Relaxed point defects in Ca2SnO4 (Pbam)

Each is one defect in a periodic cell, named by the atoms that it adds and removes. Nearby atoms may have rearranged, and its site needn't be the most stable one. Unless it was free, the lattice is the bulk crystal's, which may come from another functional.

As in place of one O atom (AsCa24O47Sn12, charge +3), loosely relaxed in r2SCAN:
84
Lattice="5.7442 -9.7152 0 5.7442 9.7152 0 5.7442 0 9.7996" pbc="T T T"
Ca 2.532 -1.864 0.003
O 4.139 4.335 0.045
O 7.307 -4.468 0.053
O 7.686 -7.108 1.59
Sn 8.636 -4.779 1.622
O 3.658 -2.986 1.632
O 9.429 -2.913 1.608
O 6.497 -1.891 1.605
Sn 10.964 -0.162 1.558
Sn 5.733 0.001 1.592
As 1.825 0.717 1.609
O 10.517 1.831 1.619
O 5.062 1.925 1.625
O 7.828 3.015 1.616
Sn 8.63 4.863 1.629
O 6.469 7.918 1.61
O 9.876 -5.373 3.194
O 7.295 -4.472 3.17
Ca 5.338 -3.115 3.245
O 4.464 -0.447 3.238
O 7.078 0.441 3.222
Ca 6.083 -6.623 3.285
Ca 11.098 -3.105 3.271
Ca 8.153 -1.776 3.261
O 10.113 -0.497 3.338
Ca 8.956 1.794 3.293
Ca 6.205 3.153 3.257
O 9.917 4.388 3.264
O 7.312 5.344 3.261
Ca 8.252 7.929 3.283
O 13.009 0.551 3.389
Ca 3.504 1.924 3.363
Sn 5.772 -0.009 4.806
O 7.83 -6.713 4.875
Sn 8.593 -4.852 4.897
O 9.382 -3.003 4.853
O 6.512 -1.899 4.899
O 12.254 -1.85 4.854
O 10.716 1.848 4.87
O 5.047 1.885 4.943
O 7.837 2.993 4.916
Sn 8.617 4.855 4.898
O 9.398 6.718 4.896
Sn 11.464 -0.01 4.964
O 4.359 -0.493 6.395
Ca 8.988 -7.941 6.495
O 9.92 -5.332 6.505
O 7.3 -4.359 6.518
Ca 11.069 -3.116 6.511
Ca 8.215 -1.764 6.517
Ca 13.921 -1.805 6.514
O 10.162 -0.465 6.533
O 7.025 0.444 6.501
O 12.805 0.444 6.521
Ca 9.017 1.75 6.522
Ca 6.159 3.105 6.535
Ca 11.892 3.117 6.506
O 9.913 4.371 6.539
O 7.299 5.319 6.542
Ca 11.067 6.584 6.504
Sn 5.579 -0.054 7.928
Sn 8.622 -4.848 8.132
O 9.396 -2.982 8.141
O 12.243 -1.91 8.138
Sn 11.505 -0.011 8.15
O 10.796 1.899 8.095
O 13.593 3.002 8.123
Sn 8.595 4.831 8.14
O 10.744 -7.887 8.196
O 6.545 -1.756 8.245
O 7.825 2.938 8.209
O 9.399 6.691 8.172
O 15.802 -0.497 9.604
O 10.17 -0.424 9.729
Ca 14.681 1.792 9.748
Ca 9.308 1.959 9.711
Ca 11.798 -6.557 9.783
O 9.91 -5.307 9.774
Ca 11.085 -3.117 9.783
Ca 13.878 -1.799 9.753
O 12.799 0.442 9.776
Ca 11.97 3.16 9.777
O 13.063 5.364 9.776
Ca 11.094 6.589 9.765

As in place of one O atom (AsCa24O47Sn12, atomic moments summing to 0.6 μB), loosely relaxed in r2SCAN:
84
Lattice="5.7442 -9.7152 0 5.7442 9.7152 0 5.7442 0 9.7996" pbc="T T T"
Ca 5.357 -3.045 -0.001
Ca 8.19 -1.745 -0.001
O 10.124 -0.486 -0.001
O 7.067 0.467 0.001
Ca 9.051 1.706 0
Ca 6.3 3.129 -0.001
O 7.824 -6.646 1.627
Sn 5.742 -0.021 1.611
O 5.044 1.893 1.644
O 7.866 2.964 1.643
Sn 8.584 -4.774 1.659
O 3.669 -3.026 1.67
O 9.383 -2.933 1.654
O 6.54 -1.894 1.658
Sn 11.394 -0.057 1.734
O 10.672 1.878 1.659
Sn 8.647 4.821 1.661
O 6.475 7.763 1.666
O 4.42 -0.468 3.234
O 7.044 0.454 3.24
Ca 3.244 1.723 3.201
Ca 6.133 -6.656 3.28
O 9.912 -5.301 3.255
O 7.294 -4.374 3.289
Ca 5.333 -3.098 3.278
Ca 11.079 -3.135 3.291
Ca 8.189 -1.759 3.293
O 10.129 -0.466 3.324
Ca 8.999 1.752 3.305
Ca 6.14 3.097 3.277
O 9.934 4.37 3.292
O 7.311 5.288 3.266
Ca 8.189 7.965 3.257
O 12.748 0.461 3.369
Sn 5.727 0 4.845
O 7.832 -6.742 4.874
Sn 8.607 -4.87 4.904
O 9.371 -2.99 4.913
O 6.493 -1.884 4.901
O 12.237 -1.884 4.899
O 4.93 1.87 4.857
O 10.674 1.87 4.943
O 7.833 2.974 4.922
Sn 8.608 4.847 4.904
O 9.372 6.727 4.885
Sn 11.47 -0.001 4.957
O 7.008 0.46 6.433
Ca 8.999 -7.96 6.495
O 9.938 -5.348 6.509
O 7.305 -4.425 6.534
Ca 11.076 -3.097 6.521
Ca 8.191 -1.752 6.542
Ca 13.936 -1.759 6.506
O 4.391 -0.467 6.481
Ca 6.136 3.061 6.521
Ca 11.886 3.098 6.522
O 9.917 4.413 6.544
O 7.288 5.342 6.51
Ca 11.076 6.586 6.511
O 10.164 -0.469 6.567
O 12.792 0.451 6.559
Ca 8.989 1.727 6.597
O 10.672 -7.838 8.141
Sn 8.647 -4.894 8.134
O 9.414 -3.027 8.129
O 6.478 -1.948 8.135
O 12.285 -1.895 8.14
Sn 5.659 -0.052 8.07
Sn 8.582 4.939 8.133
O 9.381 6.781 8.146
Sn 11.489 -0.021 8.188
O 10.79 1.892 8.153
O 13.611 2.964 8.157
O 7.824 3.068 8.172
Ca 11.857 -6.512 9.797
O 9.929 -5.306 9.798
O 13.054 -4.334 9.797
Ca 8.226 -2.08 9.798
O 10.284 -0.625 9.798
As 7.422 0.525 9.798
Ca 9.339 2.287 9.797
O 9.954 4.486 9.797
O 13.087 5.322 9.798
Ca 11.046 6.633 9.798

As in place of one O atom (AsCa24O47Sn12, charge +2, atomic moments summing to 0.6 μB), loosely relaxed in r2SCAN:
84
Lattice="5.7442 -9.7152 0 5.7442 9.7152 0 5.7442 0 9.7996" pbc="T T T"
Ca 6.057 -6.59 0.031
O 4.174 -5.3 0.018
Ca 5.337 -3.109 0.012
Ca 2.508 -1.836 0.013
Ca 8.145 -1.802 0.037
O 7.054 0.446 0.009
Ca 6.216 3.145 0.017
O 7.318 5.349 0.019
Ca 5.353 6.592 0.044
O 4.451 -0.452 0.056
Ca 8.945 1.782 0.064
Ca 3.521 1.909 0.093
O 10.034 -0.493 0.161
O 7.833 -6.759 1.61
O 9.391 -3.029 1.619
Sn 5.772 -0.015 1.639
O 10.704 1.889 1.647
O 6.543 7.85 1.617
Sn 8.601 -4.881 1.659
O 3.664 -2.98 1.654
O 6.522 -1.91 1.656
O 5.051 1.893 1.693
O 7.846 3.009 1.673
Sn 8.628 4.871 1.664
Sn 11.527 0.023 1.751
O 7.086 0.443 3.249
Ca 6.162 -6.596 3.273
O 9.923 -5.334 3.263
O 7.305 -4.394 3.262
Ca 5.344 -3.097 3.284
Ca 11.089 -3.09 3.277
Ca 8.231 -1.762 3.267
O 4.452 -0.472 3.261
O 10.219 -0.473 3.297
Ca 3.294 1.76 3.282
Ca 9.025 1.755 3.289
Ca 6.161 3.122 3.287
O 9.931 4.401 3.297
O 7.309 5.347 3.285
Ca 8.229 7.951 3.287
O 12.854 0.445 3.359
Sn 5.762 -0.002 4.831
O 7.849 -6.709 4.889
Sn 8.626 -4.844 4.898
O 9.404 -2.978 4.897
O 6.53 -1.859 4.926
O 12.277 -1.913 4.915
Sn 11.53 -0.016 4.946
O 4.986 1.853 4.922
O 10.8 1.887 4.865
O 7.841 3.004 4.916
Sn 8.602 4.862 4.9
O 9.392 6.71 4.949
O 7.319 0.537 6.296
O 4.379 -0.494 6.44
Ca 9.241 1.9 6.434
Ca 8.96 -7.922 6.5
O 9.926 -5.313 6.534
O 7.315 -4.372 6.535
Ca 11.083 -3.107 6.549
Ca 8.251 -1.776 6.519
Ca 13.91 -1.773 6.536
O 10.228 -0.462 6.535
Ca 6.089 3.088 6.514
Ca 11.948 3.142 6.543
Ca 11.108 6.613 6.525
O 12.824 0.442 6.572
O 9.881 4.334 6.606
O 7.298 5.235 6.628
O 10.495 -7.864 8.179
Sn 8.628 -4.851 8.172
O 9.395 -2.978 8.172
O 12.252 -1.898 8.187
O 6.455 -1.829 8.193
Sn 5.212 -0.159 8.23
Sn 11.484 -0.005 8.189
As 7.515 0.677 8.172
O 10.791 1.91 8.177
O 7.677 2.578 8.198
O 13.569 3.014 8.18
Sn 8.636 4.92 8.177
O 9.427 6.786 8.184
O 13.046 -4.478 9.74
O 9.878 4.32 9.751

Rh in place of one Sn atom (Ca24O48RhSn11, charge -1), loosely relaxed in r2SCAN:
84
Lattice="5.7442 -9.7152 0 5.7442 9.7152 0 5.7442 0 9.7996" pbc="T T T"
Ca 6.147 -6.684 0.023
Ca 8.221 -1.752 0
Ca 2.436 -1.732 0.023
O 10.197 -0.48 0
O 1.295 0.476 -0.001
Ca 3.27 1.748 0.001
Ca 9.055 1.728 0.024
Ca 5.344 6.68 0.023
O 7.864 -6.736 1.63
Sn 8.618 -4.859 1.631
O 3.659 -2.985 1.631
O 9.372 -2.982 1.631
O 6.522 -1.875 1.631
Sn 5.745 -0.001 1.628
Rh 11.49 0 1.634
O 4.969 1.873 1.631
O 10.681 1.918 1.631
O 7.832 2.982 1.631
Sn 8.618 4.855 1.63
O 6.555 7.796 1.631
Ca 6.148 -6.684 3.239
Ca 11.088 -3.034 3.239
Ca 9.055 1.728 3.238
Ca 8.182 7.986 3.237
O 9.931 -5.316 3.264
O 7.304 -4.401 3.263
Ca 5.335 -3.099 3.267
Ca 8.22 -1.753 3.261
O 4.44 -0.463 3.266
O 10.195 -0.48 3.263
O 7.052 0.461 3.265
O 12.785 0.477 3.263
Ca 3.271 1.75 3.261
Ca 6.157 3.099 3.267
O 9.931 4.396 3.267
O 7.306 5.317 3.267
O 7.849 -6.739 4.898
Sn 8.618 -4.859 4.887
O 9.387 -2.979 4.898
O 6.522 -1.875 4.9
O 12.276 -1.884 4.91
Sn 5.746 -0.001 4.908
Sn 11.49 0 4.859
O 4.969 1.874 4.9
O 10.704 1.882 4.91
O 7.842 2.979 4.898
Sn 8.619 4.856 4.893
O 9.393 6.734 4.898
Ca 9.021 -7.954 6.537
O 9.927 -5.321 6.525
O 7.309 -4.397 6.525
Ca 11.083 -3.099 6.522
Ca 8.215 -1.765 6.537
Ca 13.96 -1.765 6.524
O 4.439 -0.467 6.539
O 10.184 -0.467 6.522
O 7.053 0.465 6.539
O 12.796 0.464 6.523
Ca 9.021 1.763 6.524
Ca 6.153 3.095 6.54
Ca 11.897 3.094 6.523
O 9.928 4.394 6.536
O 7.309 5.318 6.535
Ca 11.083 6.618 6.538
O 10.704 -7.834 8.151
Sn 8.618 -4.859 8.168
O 9.394 -2.982 8.162
O 6.531 -1.885 8.151
O 12.267 -1.876 8.16
Sn 5.746 -0.002 8.2
Sn 11.49 -0.001 8.155
O 10.712 1.873 8.162
O 7.849 2.976 8.164
O 13.587 2.979 8.163
Sn 8.618 4.856 8.173
O 9.387 6.736 8.164
O 9.931 -5.318 9.793
O 13.049 -4.402 9.797
Ca 11.079 -3.099 9.794
O 10.181 -0.465 9.795
O 12.799 0.461 9.795
Ca 11.901 3.097 9.794
O 9.932 4.4 9.798
O 13.05 5.317 9.794

Rh in place of one Sn atom (Ca24O48RhSn11, charge +1, atomic moments summing to 1.9 μB), relaxed in r2SCAN:
84
Lattice="5.7442 -9.7152 0 5.7442 9.7152 0 5.7442 0 9.7996" pbc="T T T"
O 4.184 -5.34 0.011
Ca 8.202 -1.771 0.006
Ca 3.289 1.768 0.006
O 7.308 5.339 0.011
O 10.239 -0.465 0.086
O 1.252 0.463 0.086
O 7.835 -6.734 1.631
Sn 8.618 -4.859 1.63
O 3.632 -2.972 1.631
O 9.401 -2.984 1.631
O 6.516 -1.877 1.631
Sn 5.746 -0.001 1.629
Rh 11.488 -0.003 1.631
O 10.76 1.767 1.631
O 4.975 1.875 1.631
O 7.86 2.97 1.631
Sn 8.618 4.856 1.63
O 6.476 7.945 1.631
O 10.24 -0.466 3.179
O 12.74 0.463 3.176
Ca 6.163 -6.618 3.272
O 9.924 -5.326 3.265
O 7.311 -4.393 3.265
Ca 5.341 -3.1 3.264
Ca 11.073 -3.1 3.27
Ca 8.202 -1.772 3.255
O 4.429 -0.456 3.268
O 7.063 0.454 3.268
Ca 3.289 1.769 3.256
Ca 9.013 1.756 3.267
Ca 6.151 3.099 3.264
O 9.929 4.375 3.25
O 7.308 5.338 3.251
Ca 8.223 7.956 3.266
O 7.838 -6.743 4.889
Sn 8.618 -4.86 4.898
O 9.398 -2.976 4.889
O 6.521 -1.873 4.902
O 12.272 -1.867 4.874
Sn 5.746 -0.001 4.902
Sn 11.491 0 4.896
O 4.971 1.871 4.902
O 10.708 1.865 4.873
O 7.84 2.983 4.891
Sn 8.619 4.856 4.894
O 9.396 6.73 4.891
Ca 9.023 -7.946 6.533
O 9.923 -5.326 6.531
O 7.312 -4.392 6.53
Ca 11.086 -3.099 6.53
Ca 8.213 -1.772 6.533
Ca 13.958 -1.772 6.529
O 10.181 -0.469 6.508
O 12.8 0.466 6.508
Ca 9.023 1.77 6.529
Ca 6.15 3.096 6.532
Ca 11.894 3.095 6.529
O 9.924 4.389 6.531
O 7.313 5.324 6.53
Ca 11.086 6.618 6.533
O 4.438 -0.469 6.553
O 7.055 0.466 6.554
O 10.708 -7.85 8.188
Sn 8.618 -4.86 8.167
O 9.396 -2.986 8.17
O 6.528 -1.867 8.188
O 12.265 -1.873 8.159
Sn 5.745 -0.001 8.168
Sn 11.49 -0.001 8.158
O 10.715 1.87 8.16
O 7.838 2.973 8.172
O 13.584 2.983 8.17
Sn 8.618 4.856 8.163
O 9.398 6.74 8.172
Ca 11.907 -6.618 9.791
O 13.056 -4.392 9.796
Ca 11.085 -3.1 9.797
Ca 8.222 -1.76 9.795
O 10.171 -0.457 9.792
O 12.808 0.454 9.792
Ca 14.757 1.757 9.794
Ca 11.895 3.097 9.797
O 9.926 4.391 9.796
Ca 11.073 6.615 9.791

Rh in place of one Sn atom (Ca24O48RhSn11, charge +3), relaxed in r2SCAN:
84
Lattice="5.7442 -9.7152 0 5.7442 9.7152 0 5.7442 0 9.7996" pbc="T T T"
O 4.18 -5.346 0.023
O 7.322 -4.381 0.013
Ca 5.346 -3.097 0.012
Ca 2.504 -1.786 0.002
Ca 8.191 -1.779 0.016
O 4.425 -0.462 0
O 7.065 0.453 0
Ca 3.3 1.77 0.015
Ca 8.986 1.779 0.002
Ca 6.145 3.088 0.011
O 4.171 4.374 0.013
O 7.311 5.338 0.024
O 10.26 -0.458 0.14
O 1.232 0.449 0.137
O 7.808 -6.743 1.64
Sn 8.618 -4.862 1.642
O 3.63 -2.977 1.642
O 9.429 -2.981 1.642
O 6.519 -1.879 1.643
Sn 5.746 -0.005 1.642
Rh 11.491 -0.003 1.639
O 10.795 1.744 1.64
O 4.972 1.871 1.642
O 7.861 2.968 1.641
Sn 8.618 4.853 1.643
O 6.439 7.965 1.644
O 10.259 -0.455 3.142
O 12.718 0.451 3.144
Ca 6.165 -6.568 3.292
O 9.914 -5.342 3.271
O 7.322 -4.384 3.27
Ca 11.071 -3.161 3.293
Ca 5.347 -3.099 3.271
Ca 8.194 -1.777 3.267
O 4.426 -0.461 3.284
O 7.064 0.454 3.284
Ca 3.298 1.769 3.267
Ca 8.987 1.775 3.279
Ca 6.146 3.087 3.272
O 9.925 4.369 3.261
O 7.312 5.337 3.261
Ca 8.249 7.931 3.28
O 12.275 -1.856 4.842
O 10.704 1.847 4.844
O 7.829 -6.745 4.897
Sn 8.617 -4.862 4.917
O 9.406 -2.98 4.896
O 6.522 -1.876 4.917
Sn 5.746 -0.005 4.909
Sn 11.49 -0.004 4.935
O 4.968 1.866 4.919
O 7.839 2.978 4.902
Sn 8.619 4.852 4.901
O 9.396 6.728 4.902
Ca 9.018 -7.952 6.539
O 9.921 -5.334 6.549
O 7.314 -4.391 6.548
Ca 11.086 -3.1 6.545
Ca 8.217 -1.772 6.539
Ca 13.96 -1.773 6.541
O 10.182 -0.475 6.512
O 12.798 0.465 6.512
Ca 9.019 1.763 6.541
Ca 6.149 3.091 6.536
Ca 11.892 3.091 6.544
O 9.92 4.382 6.536
O 7.315 5.325 6.536
Ca 11.086 6.616 6.536
O 4.437 -0.476 6.571
O 7.056 0.465 6.57
Sn 5.747 -0.004 8.145
O 10.703 -7.869 8.239
Sn 8.617 -4.862 8.183
O 9.397 -2.987 8.181
O 6.531 -1.857 8.239
O 12.266 -1.876 8.164
Sn 11.49 -0.005 8.176
O 10.713 1.866 8.164
O 7.83 2.971 8.186
O 13.581 2.978 8.179
Sn 8.618 4.853 8.168
O 9.405 6.736 8.186
Ca 11.909 -6.565 9.789
Ca 11.07 6.557 9.789

Rh in place of one Sn atom (Ca24O48RhSn11, charge -3), loosely relaxed in r2SCAN:
84
Lattice="5.7442 -9.7152 0 5.7442 9.7152 0 5.7442 0 9.7996" pbc="T T T"
Ca 6.132 -6.771 0.013
O 4.187 -5.302 0.005
O 7.266 -4.439 0.003
Ca 5.317 -3.085 0.017
Ca 2.359 -1.655 0.027
Ca 8.261 -1.69 0.032
O 4.451 -0.482 0.045
O 7.033 0.483 0.02
Ca 6.168 3.107 0.003
O 7.825 -6.769 1.634
Sn 8.573 -4.88 1.634
O 3.6 -2.962 1.633
O 9.348 -3.028 1.634
O 6.525 -1.88 1.633
Rh 10.666 -0.22 1.634
Sn 5.751 0.003 1.635
O 4.986 1.89 1.633
O 10.557 1.882 1.634
O 7.814 2.997 1.634
Sn 8.605 4.862 1.634
O 6.359 7.785 1.633
Ca 8.259 -1.691 3.236
O 4.448 -0.483 3.222
O 7.034 0.484 3.247
Ca 8.102 8.059 3.239
Ca 6.132 -6.771 3.255
O 9.904 -5.335 3.27
O 7.266 -4.438 3.265
Ca 5.316 -3.084 3.25
Ca 11.069 -3.034 3.278
Ca 9.046 1.68 3.275
Ca 3.304 1.793 3.285
Ca 6.168 3.107 3.264
O 9.932 4.414 3.263
O 7.286 5.304 3.278
O 10.135 -0.462 3.686
O 13.083 0.485 3.734
Sn 5.736 -0.007 4.842
O 7.838 -6.703 4.934
Sn 8.59 -4.844 4.897
O 9.365 -2.989 4.912
O 6.53 -1.891 4.855
O 4.981 1.895 4.885
O 7.854 2.993 4.905
Sn 8.617 4.872 4.89
O 9.376 6.753 4.882
O 12.277 -1.922 4.981
Sn 11.576 0.025 4.995
O 10.737 1.92 4.984
O 4.457 -0.466 6.427
O 7.077 0.455 6.381
Ca 9.019 -7.977 6.516
O 9.925 -5.286 6.534
O 7.294 -4.386 6.543
Ca 8.226 -1.737 6.519
Ca 13.97 -1.737 6.548
Ca 6.147 3.135 6.512
O 9.925 4.429 6.533
O 7.294 5.331 6.524
Ca 11.078 6.639 6.512
Ca 11.078 -3.076 6.555
O 10.2 -0.467 6.64
Ca 9.018 1.737 6.552
Ca 11.891 3.135 6.555
O 12.823 0.456 6.685
O 10.738 -7.794 8.083
O 6.532 -1.923 8.087
Sn 5.833 0.026 8.075
O 7.838 3.013 8.132
Sn 8.616 -4.843 8.177
O 9.376 -2.963 8.186
O 12.275 -1.891 8.212
Sn 11.48 -0.007 8.222
O 10.726 1.895 8.183
O 13.598 2.993 8.163
Sn 8.59 4.872 8.171
O 9.366 6.727 8.156
O 7.342 0.485 9.333
O 15.881 -0.459 9.384
Ca 14.79 1.681 9.792
Ca 9.049 1.794 9.782
O 9.904 4.38 9.798
O 13.03 5.304 9.79
Ca 11.07 6.678 9.789

Rh in place of one Sn atom (Ca24O48RhSn11, charge -2, atomic moments summing to 1 μB), loosely relaxed in r2SCAN:
84
Lattice="5.7442 -9.7152 0 5.7442 9.7152 0 5.7442 0 9.7996" pbc="T T T"
Ca 6.141 -6.717 0.017
O 7.292 -4.403 0.002
Ca 5.312 -3.101 0.005
Ca 2.406 -1.691 0.017
O 4.427 -0.463 0.018
O 7.036 0.466 0.017
Ca 9.061 1.691 0.014
Ca 6.155 3.103 0.004
O 4.174 4.405 0.002
Ca 5.324 6.724 0.015
O 7.852 -6.736 1.634
Sn 8.606 -4.856 1.633
O 3.636 -2.978 1.634
O 9.361 -2.974 1.634
O 6.505 -1.878 1.634
Sn 5.734 0.002 1.633
Rh 11.481 0.001 1.635
O 4.964 1.882 1.633
O 10.665 1.931 1.632
O 7.833 2.979 1.633
Sn 8.606 4.858 1.634
O 6.549 7.786 1.634
O 4.435 -0.462 3.25
Ca 6.145 -6.721 3.252
O 9.918 -5.309 3.266
O 7.294 -4.403 3.265
Ca 5.314 -3.101 3.263
Ca 11.072 -2.994 3.252
Ca 8.206 -1.752 3.272
O 7.041 0.466 3.251
Ca 9.064 1.696 3.251
Ca 3.27 1.764 3.276
Ca 6.157 3.104 3.263
O 9.926 4.406 3.271
O 7.287 5.309 3.27
Ca 8.153 8.029 3.254
O 10.105 -0.487 3.461
O 12.882 0.494 3.492
O 7.843 -6.721 4.919
Sn 8.606 -4.854 4.898
O 9.37 -2.986 4.915
O 6.508 -1.883 4.887
O 12.258 -1.899 4.947
Sn 5.736 0.002 4.881
Sn 11.484 0.002 4.915
O 4.966 1.887 4.889
O 10.7 1.899 4.946
O 7.84 2.978 4.896
Sn 8.606 4.859 4.89
O 9.374 6.739 4.896
Ca 9.007 -7.963 6.532
O 9.92 -5.31 6.536
O 7.293 -4.397 6.536
Ca 11.07 -3.098 6.538
Ca 8.204 -1.751 6.534
Ca 13.949 -1.75 6.535
O 4.427 -0.462 6.473
O 7.044 0.463 6.479
Ca 9.009 1.753 6.534
Ca 6.142 3.101 6.528
Ca 11.886 3.1 6.539
O 9.92 4.403 6.531
O 7.294 5.314 6.531
Ca 11.07 6.619 6.529
O 10.17 -0.461 6.588
O 12.787 0.464 6.596
O 10.699 -7.813 8.12
O 6.514 -1.896 8.122
O 9.369 6.724 8.149
Sn 8.605 -4.856 8.177
O 9.372 -2.976 8.172
O 12.247 -1.884 8.178
Sn 5.73 0.002 8.151
Sn 11.476 0.001 8.187
O 10.705 1.885 8.18
O 7.842 2.989 8.151
O 13.583 2.979 8.171
Sn 8.606 4.857 8.171
O 15.824 -0.491 9.578
O 7.107 0.49 9.608
O 9.925 -5.307 9.796
Ca 13.944 -1.758 9.791
Ca 9.006 1.757 9.796
O 13.031 5.31 9.797

Rh in place of one Sn atom (Ca24O48RhSn11, atomic moments summing to 1 μB), loosely relaxed in r2SCAN:
84
Lattice="5.7442 -9.7152 0 5.7442 9.7152 0 5.7442 0 9.7996" pbc="T T T"
Ca 6.163 -6.662 0.005
O 4.19 -5.336 0.002
Ca 8.216 -1.764 0.005
Ca 2.464 -1.747 0.005
O 1.287 0.467 0.028
Ca 9.039 1.741 0.016
O 7.312 5.325 0.001
Ca 5.343 6.64 0.013
O 10.245 -0.474 0.062
O 7.856 -6.74 1.628
Sn 8.621 -4.864 1.628
O 3.651 -2.984 1.627
O 9.386 -2.988 1.628
O 6.523 -1.881 1.629
Sn 5.749 -0.006 1.627
Rh 11.494 -0.01 1.633
O 10.724 1.826 1.631
O 4.975 1.869 1.627
O 7.848 2.973 1.629
Sn 8.621 4.852 1.628
O 6.52 7.873 1.627
Ca 6.156 -6.655 3.245
O 10.207 -0.484 3.231
O 12.746 0.46 3.197
Ca 8.205 7.962 3.241
O 9.929 -5.328 3.262
O 7.31 -4.403 3.262
Ca 5.342 -3.106 3.262
Ca 11.079 -3.065 3.252
Ca 8.214 -1.766 3.26
O 4.431 -0.465 3.265
O 7.057 0.452 3.265
Ca 9.034 1.732 3.252
Ca 3.283 1.752 3.251
Ca 6.155 3.095 3.264
O 9.932 4.379 3.254
O 7.308 5.325 3.255
O 7.843 -6.751 4.885
Sn 8.62 -4.867 4.889
O 9.393 -2.985 4.894
O 6.521 -1.88 4.9
O 12.282 -1.877 4.889
Sn 5.748 -0.006 4.903
Sn 11.474 -0.01 4.872
O 4.97 1.867 4.898
O 10.712 1.873 4.889
O 7.843 2.978 4.891
Sn 8.62 4.851 4.89
O 9.397 6.728 4.89
Ca 9.024 -7.955 6.533
O 9.927 -5.332 6.525
O 7.314 -4.402 6.526
Ca 11.089 -3.102 6.521
Ca 8.215 -1.773 6.535
Ca 13.964 -1.773 6.524
O 10.183 -0.474 6.519
O 7.061 0.463 6.537
O 12.797 0.459 6.502
Ca 9.028 1.762 6.522
Ca 6.155 3.089 6.535
Ca 11.899 3.091 6.523
O 9.929 4.389 6.529
O 7.315 5.318 6.53
Ca 11.088 6.612 6.534
O 4.445 -0.472 6.553
O 10.704 -7.85 8.169
Sn 8.623 -4.865 8.165
O 9.4 -2.991 8.163
O 6.529 -1.885 8.168
O 12.273 -1.878 8.157
Sn 5.768 0 8.182
Sn 11.495 -0.005 8.154
O 10.72 1.868 8.157
O 7.849 2.972 8.163
O 13.589 2.974 8.167
Sn 8.622 4.852 8.165
O 9.399 6.737 8.172
O 13.057 -4.4 9.793
Ca 11.087 -3.104 9.792
O 10.185 -0.465 9.791
O 12.813 0.453 9.791
Ca 9.025 1.75 9.797
Ca 11.9 3.094 9.794
O 9.932 4.391 9.794

Rh in place of one Sn atom (Ca24O48RhSn11, charge +2, atomic moments summing to 2.8 μB), relaxed in r2SCAN:
84
Lattice="5.7442 -9.7152 0 5.7442 9.7152 0 5.7442 0 9.7996" pbc="T T T"
O 4.183 -5.344 0.009
Ca 2.496 -1.774 0.001
Ca 8.185 -1.79 0.007
Ca 3.306 1.787 0.006
Ca 8.995 1.771 0.002
O 7.309 5.342 0.009
O 10.255 -0.463 0.145
O 1.236 0.46 0.144
O 7.83 -6.735 1.631
Sn 8.618 -4.859 1.631
O 3.638 -2.977 1.631
O 9.406 -2.982 1.631
O 6.508 -1.88 1.631
Sn 5.746 -0.001 1.631
Rh 11.49 -0.001 1.631
O 10.755 1.776 1.631
O 4.983 1.878 1.631
O 7.854 2.975 1.631
Sn 8.618 4.856 1.631
O 6.48 7.937 1.631
O 10.256 -0.463 3.119
O 12.724 0.46 3.117
Ca 6.166 -6.591 3.266
O 9.92 -5.335 3.265
O 7.316 -4.383 3.265
Ca 5.339 -3.105 3.265
Ca 11.07 -3.126 3.266
Ca 8.185 -1.789 3.255
O 4.424 -0.448 3.27
O 7.068 0.445 3.27
Ca 3.306 1.787 3.255
Ca 8.995 1.771 3.261
Ca 6.153 3.103 3.266
O 9.927 4.371 3.252
O 7.309 5.341 3.252
Ca 8.241 7.941 3.26
O 12.269 -1.846 4.845
O 10.712 1.844 4.845
O 7.832 -6.743 4.886
Sn 8.618 -4.859 4.899
O 9.404 -2.975 4.886
O 6.516 -1.873 4.908
Sn 5.747 -0.001 4.895
Sn 11.489 -0.002 4.93
O 4.975 1.87 4.909
O 7.842 2.981 4.894
Sn 8.618 4.856 4.892
O 9.394 6.731 4.893
Ca 9.021 -7.941 6.53
O 9.922 -5.333 6.534
O 7.314 -4.385 6.534
Ca 11.082 -3.103 6.533
Ca 8.214 -1.777 6.529
Ca 13.959 -1.777 6.532
O 10.176 -0.469 6.501
O 12.804 0.467 6.501
Ca 9.021 1.774 6.532
Ca 6.154 3.101 6.529
Ca 11.898 3.101 6.533
O 9.922 4.382 6.527
O 7.314 5.331 6.526
Ca 11.082 6.612 6.528
O 4.433 -0.469 6.56
O 7.059 0.466 6.56
Sn 5.747 -0.001 8.133
O 10.712 -7.871 8.217
Sn 8.618 -4.859 8.168
O 9.394 -2.984 8.168
O 12.26 -1.872 8.153
O 6.524 -1.847 8.217
Sn 11.49 -0.001 8.164
O 10.72 1.87 8.153
O 7.832 2.971 8.175
O 13.586 2.982 8.168
Sn 8.617 4.856 8.161
O 9.404 6.74 8.175
Ca 11.911 -6.592 9.796
O 13.06 -4.383 9.796
Ca 11.083 -3.106 9.796
O 10.169 -0.448 9.791
O 12.811 0.445 9.79
Ca 11.896 3.103 9.796
O 9.92 4.381 9.796
Ca 11.07 6.589 9.796
